Relaxed structures from a DFT study of interstitial H in amorphous In-Ga oxide (In:Ga = 1:2)

They can include metastable forms and reference structures, such as a clean host or a free molecule. Learned potentials proposed many of the starting structures, and made any amorphous part.

A periodic cell (Ga48HIn24O108, charge -1), relaxed in HSE06:
181
Lattice="13.1128 0 0 0 13.1128 0 0 0 13.1128" pbc="T T T"
Ga 6.17 8.575 0.02
O 7.744 11.722 0.027
Ga 1.968 6.965 0.296
O 2.006 11.051 0.323
In 7.046 5.087 0.363
In 11.621 10.657 0.403
In 12.865 3.992 0.601
O 10.795 4.2 0.584
O 3.343 5.802 0.601
O 11.292 7.217 0.598
Ga 1.074 12.658 0.605
O 8.172 3.329 0.678
O 3 2.761 0.924
In 11.27 0.99 1.014
O 7.708 8.893 0.989
O 5.865 0.737 1.098
In 9.272 7.541 1.1
O 4.713 8.796 1.117
In 3.955 10.968 1.305
Ga 4.196 1.485 1.548
O 12.974 2.075 1.536
O 10.142 9.767 1.524
O 1.025 7.839 1.584
In 8.354 10.845 1.812
Ga 9.511 3.922 1.982
Ga 12.493 7.07 1.962
O 3.43 13.002 2.015
In 3.812 4.399 2.091
O 8.264 5.508 2.066
O 12.994 5.325 2.184
O 5.508 5.811 2.239
O 10.075 2.182 2.325
O 10.83 12.534 2.28
O 12.613 10.269 2.451
O 5.782 11.242 2.495
O 0.661 12.824 2.472
O 8.178 12.826 2.532
Ga 4.757 7.606 2.568
Ga 6.4 13.03 2.7
O 4.707 2.676 2.906
O 2.808 10.463 2.993
O 9.902 7.724 3.099
In 1.295 9.109 3.175
Ga 10.995 9.302 3.203
Ga 0.201 1.529 3.292
O 3.173 7.351 3.403
Ga 12.206 11.865 3.416
Ga 6.779 5.31 3.544
O 2.373 4.193 3.605
O 12.384 7.99 3.635
In 9.675 0.694 3.702
Ga 0.639 4.736 3.685
O 10.18 4.663 3.725
In 2.362 12.415 3.719
O 5.928 8.416 3.77
O 8.042 10.192 3.834
O 12.81 3.197 4.023
Ga 6.199 10.221 3.997
O 7.096 3.563 4.05
Ga 9.538 6.362 4.249
O 5.923 0.592 4.345
O 11.993 0.553 4.317
O 1.821 1.35 4.279
O 10.719 10.795 4.32
Ga 5.669 2.421 4.544
O 7.756 6.434 4.591
Ga 2.588 2.869 4.913
Ga 11.233 3.57 4.9
O 5.369 5.819 4.993
O 0.485 5.931 5.007
O 0.224 11.471 5.034
Ga 9.035 11.104 5.05
O 9.962 2.283 5.229
Ga 3.097 7.48 5.234
O 1.648 8.65 5.234
O 8.558 12.856 5.238
Ga 6.292 7.433 5.391
O 4.278 3.208 5.561
H 10.596 8.811 5.578
O 5.951 11.14 5.561
O 2.807 11.786 5.579
In 12.19 7.262 5.724
In 8.312 3.267 5.766
O 10.27 6.435 5.928
O 4.619 8.255 6
Ga 6.842 0.091 6.171
In 12.6 12.985 6.202
O 6.704 2.049 6.317
Ga 4.368 4.978 6.274
O 2.796 5.971 6.311
O 1.69 3.46 6.441
O 12.034 4.12 6.421
In 1.433 10.277 6.429
Ga 4.381 11.556 6.413
Ga 1.05 5.193 6.621
O 7.347 7.918 6.843
O 9.088 10.485 6.813
O 7.768 4.645 7.108
O 12.547 8.816 7.12
Ga 10.727 9.355 7.082
O 4.994 13.095 7.166
O 10.9 12.873 7.447
O 13.087 1.24 7.624
O 12.973 6.242 7.623
In 8.779 6.377 7.586
O 3.558 10.325 7.577
Ga 4.725 8.835 7.74
O 7.713 12.671 7.768
O 5.025 4.817 7.939
Ga 7.824 9.398 7.913
Ga 1.286 2.474 7.99
O 1.043 11.486 8.05
In 6.39 3.307 8.218
Ga 11.816 4.408 8.185
O 9.585 8.256 8.195
Ga 9.401 11.895 8.238
O 6.103 9.864 8.416
Ga 4.146 0.696 8.651
Ga 11.523 1.017 8.685
O 2.736 1.766 8.69
O 10.129 5.098 8.693
O 4.442 7.354 8.687
Ga 0.147 7.776 8.729
O 1.684 8.818 8.663
O 11.011 10.497 8.684
O 8.189 2.425 8.782
O 0.46 3.93 8.842
O 11.089 2.733 8.967
Ga 2.427 10.597 9.191
O 5.583 1.64 9.368
Ga 9.474 3.503 9.392
O 8.614 10.386 9.382
Ga 5.496 5.929 9.467
O 7.314 6.606 9.538
In 12.711 11.28 9.52
In 7.449 0.602 9.551
Ga 10.193 9.071 9.79
O 3.728 12.361 9.838
O 9.47 13.092 9.775
O 11.883 8.277 9.966
In 2.93 7.695 10.145
O 12.078 0.03 10.174
O 6.087 4.149 10.204
O 1.007 6.718 10.152
O 3.645 9.697 10.278
In 5.379 10.696 10.27
O 1.223 10.868 10.665
In 0.8 4.708 10.79
O 6.717 12.178 10.787
O 4.321 6.301 10.902
O 11.727 5.39 11.128
Ga 5.572 2.688 11.21
O 9.294 3.57 11.219
Ga 7.887 7.145 11.184
O 9.165 8.523 11.247
Ga 10.577 12.872 11.249
O 2.788 3.988 11.302
O 6.468 9.434 11.548
In 8.273 10.562 11.491
Ga 3.498 12.986 11.593
O 7.069 1.503 11.729
O 4.148 1.621 11.752
In 12.387 7.309 11.78
O 10.356 11.121 11.773
O 0.532 3.039 12.084
Ga 10.273 4.903 12.075
Ga 4.038 5.039 12.128
O 2.338 8.264 12.174
Ga 1.404 9.845 12.195
Ga 2.341 2.446 12.307
O 1.986 0.538 12.436
Ga 8.629 2.277 12.399
O 10.027 1.055 12.457
O 8.914 6.101 12.452
O 6.53 6.878 12.491
O 12.788 9.299 12.48
O 4.687 11.907 12.557
Ga 6.392 12.879 12.62
O 0.638 5.871 12.74
O 5.394 3.974 12.801
O 12.436 12.536 13.096

A periodic cell (Ga48HIn24O108, charge -1), relaxed in r2SCAN:
181
Lattice="13.1128 0 0 0 13.1128 0 0 0 13.1128" pbc="T T T"
Ga 6.142 8.552 0.049
O 7.691 11.699 0.003
Ga 2.018 6.956 0.333
In 11.596 10.631 0.293
In 7.003 5.094 0.417
O 11.373 7.242 0.54
O 1.951 10.993 0.457
Ga 1.022 12.633 0.52
In 12.799 4.022 0.596
O 10.703 4.179 0.57
O 3.381 5.779 0.633
O 8.04 3.247 0.671
O 3.022 2.743 0.943
In 9.336 7.626 0.979
O 7.659 8.858 1.024
O 5.915 0.732 1.081
In 11.26 1.018 1.08
O 4.675 8.771 1.112
In 4.026 10.96 1.288
O 10.072 9.745 1.436
Ga 4.244 1.479 1.537
O 12.912 2.172 1.617
O 1.089 7.889 1.578
In 8.314 10.869 1.786
Ga 9.365 3.815 1.882
Ga 12.55 7.114 1.946
O 3.508 12.977 1.962
In 3.869 4.382 2.133
O 8.318 5.38 2.147
O 12.857 5.331 2.229
O 5.576 5.819 2.249
O 12.529 10.294 2.167
O 10.836 12.529 2.332
O 0.678 12.908 2.342
O 10.088 2.258 2.47
O 5.914 11.244 2.45
O 8.263 12.874 2.548
Ga 4.735 7.609 2.598
Ga 6.48 13.061 2.698
O 4.772 2.647 2.914
O 10.077 7.611 2.942
In 1.309 9.345 3.1
Ga 11.017 9.307 3.057
O 3.093 10.394 3.051
Ga 0.219 1.531 3.335
Ga 12.337 11.854 3.287
O 3.164 7.291 3.434
O 12.515 8.15 3.537
O 2.386 4.167 3.589
Ga 0.648 4.697 3.64
Ga 6.862 5.345 3.585
In 2.407 12.4 3.635
In 9.793 0.691 3.822
O 5.931 8.405 3.775
O 8.096 10.132 3.787
O 7.134 3.569 4.026
Ga 6.237 10.205 3.966
O 12.829 3.186 4.149
O 1.888 1.355 4.192
O 12.101 0.429 4.342
Ga 9.625 6.513 4.324
O 0.692 11.089 4.297
O 5.998 0.563 4.369
O 10.014 4.707 4.429
O 10.823 10.591 4.393
Ga 5.74 2.405 4.565
O 7.823 6.55 4.617
Ga 2.616 2.846 4.916
O 5.449 5.788 5.012
O 0.48 5.876 4.957
Ga 9.109 11.043 4.986
Ga 11.334 3.551 5.136
Ga 3.027 7.475 5.256
O 8.651 12.777 5.269
O 10.101 2.208 5.43
Ga 6.277 7.445 5.414
O 1.577 8.681 5.376
O 4.316 3.185 5.566
In 12.751 7.641 5.574
O 6.046 11.032 5.586
O 2.977 12.035 5.568
In 8.464 3.425 5.652
O 10.563 7.357 5.69
O 4.582 8.215 5.998
Ga 6.976 0.104 6.191
Ga 4.345 4.979 6.247
O 6.844 2.061 6.274
O 2.763 5.937 6.291
In 1.528 10.668 6.28
In 12.522 12.745 6.335
O 1.695 3.446 6.429
Ga 4.497 11.541 6.421
O 12.115 4.299 6.615
Ga 0.928 5.152 6.629
H 12.162 10.207 6.635
O 9.065 10.201 6.661
Ga 10.259 8.791 6.756
O 7.281 7.935 6.926
O 12.068 9.253 6.861
O 7.734 4.654 7.103
O 5.119 13.073 7.198
O 0.049 6.627 7.434
O 3.477 10.315 7.48
O 12.97 1.345 7.579
O 10.739 12.942 7.557
Ga 4.599 8.808 7.734
Ga 7.622 9.571 7.816
O 7.775 12.518 7.775
O 5 4.783 7.92
Ga 1.259 2.45 7.95
In 8.46 6.344 7.962
In 6.373 3.243 8.125
O 1.154 11.508 8.197
O 9.594 8.056 8.291
Ga 11.744 4.28 8.383
O 5.93 9.946 8.363
Ga 9.5 11.838 8.443
Ga 4.13 0.669 8.606
Ga 11.526 1.031 8.714
O 2.699 1.724 8.678
O 10.042 5.043 8.732
O 4.407 7.314 8.696
O 8.167 2.352 8.753
O 0.475 4.01 8.82
O 1.623 8.843 8.846
Ga 0.24 7.674 8.903
O 10.984 10.605 9.053
O 11.056 2.716 9.179
Ga 2.457 10.617 9.229
O 5.553 1.62 9.346
O 8.524 10.314 9.287
Ga 9.373 3.449 9.443
In 7.408 0.538 9.51
Ga 5.406 5.833 9.484
O 7.201 6.606 9.649
In 12.792 11.328 9.66
Ga 10.254 9.027 9.752
O 3.76 12.327 9.797
O 11.873 8.1 9.926
O 9.371 13.017 9.97
O 12.088 0.108 10.229
O 6.084 4.106 10.158
O 1.051 6.611 10.231
In 2.948 7.675 10.2
O 3.675 9.654 10.255
In 5.385 10.658 10.316
In 0.836 4.614 10.835
O 1.362 11.001 10.806
O 6.713 12.127 10.778
O 4.282 6.232 10.927
Ga 5.547 2.655 11.173
O 9.153 3.615 11.249
O 11.734 5.296 11.155
Ga 7.789 7.299 11.248
O 2.814 3.897 11.307
O 9.214 8.551 11.253
Ga 10.625 12.923 11.342
In 8.302 10.602 11.436
O 6.551 9.284 11.498
Ga 3.477 12.939 11.543
O 7.035 1.459 11.68
O 4.171 1.551 11.781
In 12.427 7.255 11.786
O 10.301 11.181 11.851
O 0.526 2.981 12.133
Ga 10.211 4.92 12.061
Ga 4.024 4.976 12.169
O 2.371 8.253 12.199
Ga 1.434 9.835 12.237
O 12.787 9.312 12.306
O 1.97 0.497 12.385
Ga 8.563 2.242 12.378
Ga 2.344 2.388 12.35
O 10.019 1.121 12.523
O 8.883 6.157 12.475
O 6.453 6.844 12.525
O 4.678 11.835 12.5
Ga 6.368 12.879 12.598
O 5.399 3.923 12.792
O 0.682 5.83 12.791
O 12.364 12.593 13.027

A periodic cell (Ga48HIn24O108, charge -1), relaxed in HSE06:
181
Lattice="13.1128 0 0 0 13.1128 0 0 0 13.1128" pbc="T T T"
Ga 6.16 8.562 0.049
Ga 2.018 6.955 0.341
In 11.598 10.626 0.286
In 6.993 5.102 0.423
O 1.959 11.01 0.426
O 11.379 7.249 0.549
Ga 1.017 12.635 0.508
O 8.035 3.26 0.631
In 12.783 4.027 0.604
O 10.698 4.183 0.574
O 3.37 5.764 0.635
O 3.047 2.744 0.945
In 9.353 7.64 0.977
O 7.681 8.856 1.015
O 5.921 0.729 1.091
In 11.249 1.016 1.077
O 4.705 8.779 1.122
In 4.024 10.977 1.29
O 10.078 9.755 1.437
Ga 4.259 1.483 1.554
O 12.873 2.183 1.631
O 1.103 7.882 1.6
In 8.316 10.866 1.773
Ga 9.344 3.799 1.857
Ga 12.559 7.118 1.946
O 3.526 12.987 1.988
In 3.857 4.387 2.143
O 8.299 5.35 2.148
O 12.864 5.335 2.224
O 12.521 10.306 2.161
O 5.568 5.817 2.256
O 10.841 12.551 2.34
O 0.681 12.924 2.329
O 10.049 2.244 2.452
O 5.9 11.248 2.459
O 8.264 12.851 2.549
Ga 4.75 7.616 2.603
Ga 6.487 13.053 2.703
O 4.778 2.664 2.915
O 10.072 7.614 2.936
O 3.062 10.403 3.017
Ga 11.015 9.313 3.055
In 1.288 9.367 3.087
Ga 0.206 1.538 3.34
Ga 12.342 11.869 3.275
O 3.191 7.283 3.442
O 12.511 8.161 3.53
O 2.37 4.162 3.584
Ga 0.637 4.701 3.641
Ga 6.859 5.347 3.587
In 2.397 12.407 3.626
In 9.788 0.692 3.815
O 5.928 8.412 3.794
O 8.092 10.145 3.77
O 7.126 3.578 4.046
Ga 6.242 10.209 3.965
O 12.813 3.198 4.15
O 1.874 1.363 4.196
O 12.098 0.435 4.34
Ga 9.624 6.523 4.324
O 0.695 11.098 4.269
O 6.022 0.579 4.369
O 10.811 10.595 4.382
O 10.007 4.723 4.468
Ga 5.734 2.413 4.569
O 7.824 6.557 4.605
Ga 2.6 2.852 4.922
O 5.467 5.785 5.024
O 0.466 5.887 4.95
Ga 9.102 11.043 4.977
Ga 11.325 3.561 5.146
Ga 3.029 7.489 5.252
O 8.653 12.778 5.259
O 10.084 2.222 5.41
Ga 6.283 7.442 5.422
O 1.578 8.696 5.367
O 2.988 12.013 5.539
O 4.302 3.194 5.556
In 8.456 3.436 5.649
In 12.759 7.657 5.569
O 6.04 11.028 5.581
O 10.578 7.377 5.665
O 4.585 8.196 6.014
Ga 6.981 0.12 6.191
Ga 4.346 4.984 6.244
O 6.84 2.072 6.283
O 2.765 5.938 6.271
In 1.52 10.696 6.258
In 12.514 12.737 6.328
O 1.684 3.457 6.437
Ga 4.497 11.537 6.418
O 12.12 4.297 6.622
Ga 0.929 5.166 6.609
O 9.051 10.18 6.639
H 12.158 10.201 6.609
Ga 10.255 8.788 6.747
O 12.056 9.258 6.846
O 7.294 7.923 6.935
O 7.779 4.638 7.136
O 5.112 13.067 7.196
O 0.071 6.636 7.425
O 3.48 10.312 7.476
O 12.976 1.333 7.585
O 10.741 12.925 7.572
Ga 4.589 8.804 7.74
Ga 7.614 9.573 7.801
O 7.778 12.533 7.77
O 5.029 4.793 7.903
Ga 1.252 2.453 7.955
In 8.465 6.34 7.985
In 6.378 3.241 8.132
O 1.167 11.474 8.197
O 9.625 8.034 8.284
Ga 11.745 4.261 8.384
O 5.928 9.933 8.365
Ga 9.494 11.837 8.456
Ga 4.129 0.661 8.61
O 2.704 1.718 8.641
Ga 11.533 1.024 8.707
O 10.057 5.038 8.747
O 4.414 7.319 8.717
O 8.149 2.349 8.791
O 0.455 3.982 8.856
Ga 0.263 7.646 8.918
O 1.65 8.804 8.859
O 11.036 2.699 9.15
O 10.985 10.598 9.079
Ga 2.446 10.578 9.227
O 5.555 1.614 9.339
O 8.522 10.311 9.263
Ga 9.371 3.449 9.436
In 7.396 0.527 9.507
Ga 5.407 5.829 9.485
In 12.793 11.344 9.626
O 7.211 6.59 9.663
Ga 10.277 9.004 9.744
O 3.763 12.333 9.812
O 11.898 8.087 9.939
O 9.344 12.989 9.988
O 6.066 4.096 10.145
O 12.069 0.097 10.226
O 1.071 6.589 10.24
In 2.962 7.669 10.219
O 3.679 9.655 10.263
In 5.385 10.652 10.306
O 1.329 10.962 10.785
O 6.702 12.118 10.774
In 0.831 4.61 10.852
O 4.288 6.223 10.931
Ga 5.553 2.651 11.171
O 9.171 3.613 11.242
O 11.739 5.301 11.184
O 9.209 8.557 11.225
O 2.801 3.902 11.319
Ga 7.801 7.295 11.253
Ga 10.613 12.914 11.343
In 8.302 10.607 11.411
O 6.555 9.299 11.501
Ga 3.489 12.953 11.549
O 7.032 1.45 11.683
O 4.167 1.567 11.77
In 12.433 7.248 11.8
O 10.286 11.183 11.872
Ga 10.208 4.922 12.066
O 0.534 2.998 12.165
Ga 4.02 4.97 12.171
O 2.367 8.251 12.206
Ga 1.428 9.832 12.234
O 12.79 9.293 12.341
O 1.978 0.505 12.389
Ga 8.564 2.24 12.356
Ga 2.35 2.394 12.363
O 10.021 1.122 12.519
O 8.899 6.173 12.482
O 6.475 6.853 12.533
O 4.678 11.858 12.52
Ga 6.372 12.871 12.605
O 5.411 3.937 12.776
O 0.676 5.843 12.804
O 12.357 12.588 13.035
O 7.685 11.681 13.106

A periodic cell (Ga48HIn24O108, charge -1), relaxed in r2SCAN:
181
Lattice="13.1128 0 0 0 13.1128 0 0 0 13.1128" pbc="T T T"
Ga 6.111 8.551 0.047
O 7.723 11.771 0.048
Ga 2.001 6.977 0.339
In 11.559 10.621 0.305
In 6.996 5.086 0.405
O 1.947 11.032 0.382
O 10.731 4.137 0.511
O 11.341 7.21 0.543
Ga 0.983 12.642 0.509
O 8.049 3.236 0.603
In 12.831 4.011 0.604
O 3.373 5.804 0.648
O 3 2.761 0.954
In 9.311 7.612 1.003
O 7.63 8.856 1.034
O 5.878 0.756 1.108
In 11.234 1.019 1.062
O 4.649 8.759 1.122
In 3.978 10.962 1.301
O 10.037 9.74 1.454
Ga 4.197 1.491 1.586
O 12.912 2.138 1.593
O 1.09 7.848 1.639
Ga 9.367 3.795 1.798
In 8.271 10.853 1.829
Ga 12.531 7.094 1.938
O 8.339 5.346 2.126
O 3.51 12.976 2.061
In 3.826 4.427 2.176
O 12.835 5.311 2.246
O 5.606 5.802 2.227
O 12.485 10.276 2.194
O 10.789 12.525 2.3
O 0.639 12.86 2.345
O 10.077 2.269 2.468
O 5.882 11.223 2.462
Ga 4.744 7.585 2.584
O 8.203 12.855 2.603
Ga 6.414 13.049 2.713
O 4.736 2.678 2.941
O 10.01 7.614 2.99
O 2.993 10.365 3.027
In 1.204 9.339 3.133
Ga 10.972 9.278 3.091
Ga 0.185 1.512 3.325
Ga 12.256 11.831 3.311
O 3.226 7.102 3.433
O 2.328 4.13 3.604
Ga 6.887 5.321 3.555
O 12.459 8.1 3.559
Ga 0.596 4.68 3.679
In 2.333 12.351 3.679
In 9.738 0.683 3.794
O 5.913 8.402 3.775
O 8.062 10.137 3.846
O 7.148 3.549 4.01
Ga 6.202 10.202 4
O 12.762 3.164 4.132
O 1.836 1.318 4.218
O 12.048 0.429 4.319
O 5.966 0.576 4.385
O 10.794 10.61 4.386
O 0.583 11.062 4.382
Ga 9.621 6.601 4.462
Ga 5.731 2.422 4.576
O 7.804 6.534 4.606
O 10.018 4.785 4.654
Ga 2.606 2.807 4.914
O 5.447 5.732 5.017
O 0.445 5.836 5.028
Ga 9.092 11.036 5.038
Ga 11.317 3.52 5.201
Ga 3.032 7.404 5.232
O 1.566 8.577 5.311
O 8.663 12.792 5.331
Ga 6.256 7.403 5.396
O 10.053 2.175 5.463
O 4.298 3.162 5.577
In 12.676 7.567 5.628
O 5.973 11.101 5.575
O 2.832 11.892 5.606
In 8.444 3.466 5.659
O 10.505 7.568 5.788
O 4.57 8.179 5.981
Ga 6.89 0.099 6.185
O 6.831 2.075 6.283
Ga 4.332 4.948 6.266
O 2.744 5.907 6.325
In 1.393 10.442 6.339
In 12.571 12.754 6.309
O 1.729 3.399 6.446
Ga 4.402 11.545 6.421
O 12.178 4.133 6.667
Ga 0.939 5.087 6.682
O 9.13 10.288 6.753
H 10.002 0.72 6.918
O 7.261 7.89 6.902
Ga 10.558 9.05 6.975
O 7.754 4.664 7.149
O 12.402 9.056 7.093
O 5.036 13.092 7.174
O 10.517 0.173 7.549
O 3.544 10.284 7.534
O 13.033 1.328 7.622
O 12.966 6.382 7.61
Ga 4.674 8.788 7.712
O 7.713 12.589 7.798
O 4.998 4.775 7.934
In 8.494 6.399 7.921
Ga 7.756 9.42 7.899
Ga 1.298 2.469 8.004
In 6.402 3.26 8.147
O 1.198 11.508 8.131
O 9.499 8.22 8.319
Ga 11.848 4.562 8.403
O 6.037 9.856 8.39
Ga 9.371 11.86 8.443
Ga 4.124 0.675 8.635
O 10.065 5.158 8.693
O 4.41 7.318 8.695
O 1.653 8.812 8.695
Ga 11.616 1.212 8.763
O 2.699 1.724 8.783
O 8.223 2.371 8.761
O 0.571 4.044 8.842
Ga 0.115 7.825 8.766
O 10.91 10.672 8.797
O 11.15 2.89 9.19
Ga 2.456 10.591 9.205
O 5.554 1.643 9.345
Ga 9.428 3.53 9.373
O 8.505 10.355 9.394
Ga 5.406 5.854 9.485
In 12.75 11.302 9.471
In 7.393 0.582 9.569
O 7.217 6.629 9.631
Ga 10.175 9.17 9.832
O 3.755 12.326 9.826
O 11.847 8.333 9.946
O 9.33 12.989 9.995
O 12.039 0.064 10.135
O 6.097 4.132 10.17
O 0.939 6.737 10.216
In 2.895 7.68 10.154
O 3.631 9.666 10.304
In 5.372 10.651 10.267
O 1.236 10.905 10.706
In 0.865 4.7 10.839
O 6.663 12.146 10.811
O 4.257 6.26 10.918
O 11.716 5.378 11.071
Ga 5.531 2.691 11.186
O 9.186 3.64 11.191
O 2.817 3.941 11.322
Ga 7.809 7.252 11.253
O 9.168 8.557 11.313
Ga 10.628 12.875 11.322
O 6.487 9.347 11.539
In 8.237 10.615 11.514
Ga 3.479 12.958 11.57
O 7.022 1.483 11.68
In 12.417 7.305 11.746
O 10.335 11.088 11.745
O 4.152 1.581 11.772
Ga 10.239 4.936 12.027
O 0.528 3.018 12.104
Ga 4.026 5.019 12.182
O 2.352 8.254 12.191
Ga 1.412 9.839 12.202
Ga 8.59 2.257 12.296
Ga 2.343 2.416 12.343
O 1.956 0.517 12.396
O 12.796 9.276 12.435
O 10.021 1.101 12.48
O 8.88 6.131 12.48
O 6.453 6.848 12.515
O 4.659 11.876 12.56
Ga 6.344 12.898 12.627
O 5.388 3.939 12.786
O 0.663 5.846 12.794
O 12.32 12.585 12.997

A periodic cell (Ga48HIn24O108, charge -1), relaxed in HSE06:
181
Lattice="13.1128 0 0 0 13.1128 0 0 0 13.1128" pbc="T T T"
O 7.711 11.753 0.044
Ga 6.128 8.564 0.052
Ga 2 6.978 0.338
In 11.569 10.614 0.297
O 1.955 11.047 0.346
In 6.986 5.097 0.418
O 10.719 4.153 0.534
O 11.35 7.232 0.546
Ga 0.981 12.644 0.495
O 8.043 3.252 0.576
In 12.808 4.019 0.611
O 3.36 5.791 0.649
O 3.023 2.759 0.954
In 9.333 7.641 0.994
O 7.655 8.864 1.024
O 5.886 0.753 1.116
In 11.224 1.014 1.062
O 4.677 8.771 1.135
In 3.978 10.98 1.3
O 10.049 9.754 1.457
Ga 4.213 1.493 1.595
O 12.874 2.149 1.602
O 1.097 7.854 1.641
Ga 9.344 3.782 1.794
In 8.284 10.857 1.821
Ga 12.541 7.101 1.933
O 8.307 5.317 2.135
O 3.523 12.985 2.072
In 3.821 4.421 2.172
O 12.849 5.32 2.238
O 5.588 5.804 2.239
O 12.486 10.286 2.185
O 10.793 12.541 2.308
O 0.645 12.876 2.33
O 10.04 2.25 2.454
O 5.873 11.23 2.472
Ga 4.752 7.598 2.596
O 8.208 12.839 2.605
Ga 6.424 13.044 2.716
O 4.742 2.689 2.94
O 10.016 7.614 2.977
O 2.965 10.386 2.991
In 1.201 9.348 3.119
Ga 10.98 9.283 3.087
Ga 0.177 1.522 3.323
Ga 12.265 11.843 3.297
O 3.231 7.147 3.445
O 2.323 4.136 3.597
Ga 6.874 5.324 3.563
O 12.465 8.111 3.552
Ga 0.594 4.69 3.675
In 2.329 12.365 3.663
In 9.738 0.679 3.791
O 5.913 8.414 3.795
O 8.07 10.154 3.834
O 7.132 3.558 4.036
Ga 6.217 10.211 3.998
O 12.755 3.18 4.125
O 1.829 1.333 4.212
O 12.053 0.436 4.311
O 5.991 0.588 4.384
Ga 9.617 6.597 4.443
O 10.796 10.611 4.377
O 0.595 11.07 4.351
Ga 5.724 2.424 4.582
O 10.008 4.785 4.65
O 7.803 6.54 4.596
Ga 2.592 2.82 4.916
O 5.457 5.739 5.024
O 0.442 5.852 5.016
Ga 9.102 11.032 5.039
Ga 11.307 3.528 5.192
Ga 3.035 7.427 5.24
O 1.567 8.602 5.317
O 8.673 12.787 5.325
O 10.042 2.187 5.443
Ga 6.263 7.404 5.404
O 4.286 3.171 5.567
In 12.691 7.585 5.624
O 5.978 11.105 5.57
O 2.858 11.883 5.572
In 8.439 3.465 5.655
O 10.522 7.556 5.754
O 4.578 8.168 6.001
Ga 6.897 0.102 6.189
O 6.829 2.076 6.294
Ga 4.336 4.954 6.261
O 2.75 5.911 6.306
In 1.399 10.489 6.294
In 12.558 12.754 6.301
O 1.717 3.415 6.449
Ga 4.411 11.54 6.42
O 12.173 4.143 6.653
Ga 0.941 5.104 6.659
O 9.137 10.259 6.743
H 9.977 0.692 6.942
O 7.271 7.871 6.914
Ga 10.542 9.004 6.955
O 12.374 9.03 7.107
O 7.797 4.638 7.174
O 5.04 13.081 7.177
O 3.552 10.278 7.526
O 10.504 0.163 7.571
O 13.031 1.327 7.631
O 12.999 6.381 7.597
Ga 4.671 8.78 7.726
O 7.727 12.592 7.798
O 5.03 4.782 7.915
In 8.487 6.382 7.949
Ga 7.758 9.41 7.895
Ga 1.289 2.476 8.005
O 1.214 11.471 8.117
In 6.406 3.253 8.153
O 9.499 8.2 8.314
Ga 11.843 4.524 8.391
O 6.041 9.839 8.396
Ga 9.372 11.85 8.469
Ga 4.128 0.668 8.638
O 2.706 1.721 8.734
O 10.078 5.152 8.708
O 4.407 7.313 8.71
O 1.661 8.775 8.719
Ga 11.615 1.203 8.761
O 8.207 2.371 8.802
Ga 0.117 7.803 8.774
O 0.54 4.018 8.873
O 10.912 10.673 8.85
O 11.128 2.872 9.168
Ga 2.443 10.538 9.189
O 5.561 1.635 9.339
Ga 9.424 3.531 9.38
O 8.506 10.343 9.383
In 12.761 11.326 9.438
Ga 5.401 5.846 9.486
In 7.385 0.571 9.567
O 7.221 6.609 9.65
Ga 10.185 9.146 9.821
O 3.767 12.335 9.839
O 11.84 8.287 9.948
O 9.31 12.972 10.014
O 12.022 0.055 10.134
O 6.074 4.12 10.159
O 0.944 6.717 10.227
In 2.897 7.667 10.167
O 3.642 9.657 10.289
In 5.37 10.649 10.258
O 1.219 10.878 10.678
O 6.656 12.139 10.808
In 0.848 4.694 10.854
O 4.257 6.25 10.921
O 11.716 5.372 11.116
Ga 5.537 2.686 11.187
O 9.197 3.643 11.197
O 2.798 3.947 11.333
Ga 7.816 7.246 11.263
O 9.158 8.562 11.295
Ga 10.617 12.87 11.328
O 6.483 9.367 11.547
In 8.235 10.617 11.501
Ga 3.488 12.973 11.571
O 7.021 1.475 11.684
O 4.147 1.597 11.762
In 12.424 7.297 11.751
O 10.311 11.102 11.785
Ga 10.23 4.938 12.048
O 0.53 3.034 12.135
Ga 4.017 5.014 12.184
O 2.347 8.256 12.191
Ga 1.406 9.84 12.188
Ga 8.588 2.257 12.286
O 1.961 0.527 12.396
Ga 2.343 2.423 12.354
O 12.795 9.273 12.428
O 10.024 1.108 12.48
O 8.889 6.148 12.497
O 6.469 6.859 12.528
O 4.657 11.9 12.576
Ga 6.347 12.892 12.632
O 5.396 3.957 12.776
O 0.657 5.856 12.805
O 12.317 12.58 13.005
